Relaxed point defects in TlYSe2 (R-3m)

Each is one defect in a periodic cell, named by the atoms that it adds and removes. Nearby atoms may have rearranged, and its site needn't be the most stable one. Unless it was free, the lattice is the bulk crystal's, which may come from another functional.

One interstitial H atom (HSe24Tl12Y12, charge +1), loosely relaxed in r2SCAN+rVV10:
49
Lattice="-8.2814 2.3906 -7.6926 -2.0704 -8.3673 -7.6926 -10.3518 1.1953 7.6926" pbc="T T T"
Y -10.322 -3.495 -11.644
Se -6.255 -5.988 -9.992
Se -12.387 -2.41 -9.975
Se -8.301 -2.4 -9.964
Se -10.437 -5.983 -9.898
Tl -16.542 -4.759 -7.757
Tl -10.357 -1.192 -7.728
Tl -8.243 -4.741 -7.6
Tl -12.497 -4.746 -7.538
Se -18.622 -3.55 -5.484
Se -12.464 -0.009 -5.478
Se -8.284 0.027 -5.466
Se -8.283 -7.164 -5.439
Se -4.116 -7.168 -5.431
Se -14.5 -3.567 -5.436
Se -10.349 -3.577 -5.447
Se -6.201 -3.571 -5.436
Y -6.106 1.187 -4.048
Y -6.196 -5.969 -3.854
Y -12.425 -2.384 -3.85
Y -8.279 -2.365 -3.869
Y -4.138 -2.379 -3.851
Y -10.427 1.155 -3.941
Y -14.485 -5.959 -3.839
Y -10.343 -5.959 -3.839
Y -16.564 -2.388 -3.836
Y -14.496 1.203 -3.838
Se -12.425 -4.765 -2.259
Se -8.272 -4.758 -2.276
Se -14.493 -1.193 -2.254
Se -10.345 -1.173 -2.296
Se -2.085 -1.184 -2.261
Se -6.226 -1.1 -2.298
Se -16.562 2.401 -2.254
Se -12.405 2.391 -2.285
H -7.487 1.154 -2.041
Tl -10.35 -3.562 -0.058
Tl -12.383 0.013 -0.09
Tl -12.435 -7.158 -0.033
Tl -14.503 -3.583 -0.02
Tl -6.222 -3.576 -0.028
Tl -16.566 -0.001 -0.041
Tl -4.148 0.025 -0.024
Tl -8.336 -0.105 0.24
Se -12.416 -2.348 2.225
Se -14.427 1.18 2.186
Se -8.286 -2.395 2.276
Se -10.349 1.207 2.268
Y -10.353 -1.182 3.866
